Relaxed structures: P63/mmc Pt2Si3(0001) on Fd-3m Ge(111)

1 cell of Pt2Si3(0001) on 1 of Ge(111), with [1-210] along [10-1]; the film is strained by +2.5% and +2.5% in the plane and −1.6% along its normal. The learned potential PET-MAD placed the film on the substrate, for up to three pairs of terminations. DFT then relaxed up to 6 Å on each side of the interface, with the rest of the substrate held and the rest of the film rigid, and the same atoms of each slab alone.

The interface (14 Ge, 1 H, 4 Pt and 6 Si atoms), relaxed in r2SCAN+rVV10:
25
Lattice="4.0008 0 0 -2.0004 3.4648 0 0 0 48" pbc="T T F"
H 2.011 1.156 6.978
Ge 2.009 1.157 8.52
Ge 0.008 2.312 9.299
Ge 0.007 2.311 11.744
Ge 0.007 0.001 12.566
Ge 0 0 15.015
Ge 2 1.155 15.832
Ge 2 1.155 18.282
Ge 0 2.31 19.098
Ge 0 2.31 21.548
Ge 0 0 22.365
Ge 2.003 3.459 24.812
Ge 2.002 1.149 25.622
Ge 1.997 1.148 28.074
Ge -0.003 2.302 28.876
Si -0.016 2.305 31.262
Pt 1.991 3.456 32.196
Si 1.99 1.146 32.988
Si 3.94 0.008 34.608
Pt 1.927 1.168 35.443
Si 0.006 2.302 36.806
Pt 2.003 1.152 38.154
Si -1.997 3.461 38.819
Si 1.999 1.144 40.628
Pt 2 3.455 41.135

The strained slab of P63/mmc Pt2Si3(0001) alone (4 Pt and 6 Si atoms), relaxed in r2SCAN+rVV10:
10
Lattice="4.0008 0 0 -2.0004 3.4648 0 0 0 23.04" pbc="T T F"
Si -0.009 2.287 6.712
Pt 1.993 3.442 7.418
Si 1.991 1.133 8.266
Si 1.973 3.446 9.904
Pt 1.967 1.139 10.653
Si -0.028 2.296 12.018
Pt 1.969 1.146 13.366
Si 1.97 3.456 14.031
Si 1.966 1.139 15.84
Pt 1.966 3.45 16.347

The interface (14 Ge, 1 H, 4 Pt and 6 Si atoms), relaxed in r2SCAN+rVV10:
25
Lattice="4.0008 0 0 -2.0004 3.4648 0 0 0 48" pbc="T T F"
H 2.011 1.156 6.849
Ge 2.009 1.157 8.39
Ge 0.008 2.312 9.17
Ge 0.007 2.311 11.614
Ge 0.007 0.001 12.437
Ge 0 0 14.886
Ge 2 1.155 15.702
Ge 2 1.155 18.152
Ge 0 2.31 18.969
Ge 0 2.31 21.419
Ge 0 0 22.236
Ge 2.002 3.459 24.686
Ge 2.007 1.145 25.514
Ge 2.019 1.142 27.963
Ge 0.035 2.288 28.845
Pt -0.066 2.291 31.34
Si 1.929 1.133 32.023
Si -0.136 2.267 33.715
Pt 1.831 1.092 34.525
Si 1.908 3.426 35.594
Pt 2.408 1.388 37.203
Si 0.407 2.541 37.966
Si 2.398 1.388 39.595
Pt 0.397 2.543 40.465
Si 0.397 0.232 41.189

The strained slab of P63/mmc Pt2Si3(0001) alone (4 Pt and 6 Si atoms), relaxed in r2SCAN+rVV10:
10
Lattice="4.0008 0 0 -2.0004 3.4648 0 0 0 23.04" pbc="T T F"
Pt 0.949 2.272 6.662
Si 2.962 1.109 7.22
Si 0.986 2.249 8.991
Pt 3.018 1.076 9.685
Si -1.071 3.445 10.87
Pt 2.457 1.416 12.359
Si 0.456 2.57 13.122
Si 2.446 1.416 14.75
Pt 0.446 2.571 15.62
Si 0.445 0.26 16.345

The interface (14 Ge, 1 H, 4 Pt and 6 Si atoms), relaxed in r2SCAN+rVV10:
25
Lattice="4.0008 0 0 -2.0004 3.4648 0 0 0 48" pbc="T T F"
H 2.011 1.156 6.882
Ge 2.009 1.157 8.424
Ge 0.008 2.312 9.203
Ge 0.007 2.311 11.648
Ge 0.007 0.001 12.47
Ge 0 0 14.919
Ge 2 1.155 15.735
Ge 2 1.155 18.186
Ge 0 2.31 19.002
Ge 0 2.31 21.452
Ge 0 0 22.269
Ge 1.993 3.455 24.718
Ge 1.991 1.145 25.532
Ge 1.983 1.14 27.983
Ge -0.019 2.295 28.793
Si -0.031 2.301 31.18
Pt 1.992 3.439 32.017
Si 1.985 1.131 32.721
Pt 3.188 0.438 34.733
Si -0.782 2.731 35.485
Si 3.344 0.33 37.118
Pt -0.656 2.603 37.892
Si 1.337 2.121 39.484
Pt -0.667 3.348 40.582
Si 3.334 1.012 41.159

The strained slab of P63/mmc Pt2Si3(0001) alone (4 Pt and 6 Si atoms), relaxed in r2SCAN+rVV10:
10
Lattice="4.0008 0 0 -2.0004 3.4648 0 0 0 23.04" pbc="T T F"
Si -0.693 2.024 6.659
Pt 1.306 3.146 7.25
Si 1.298 0.915 8.347
Pt 3.304 0.424 9.922
Si -0.692 2.701 10.725
Si 3.312 0.337 12.318
Pt -0.688 2.609 13.093
Si 1.305 2.127 14.685
Pt -0.699 3.355 15.782
Si 3.302 1.018 16.359
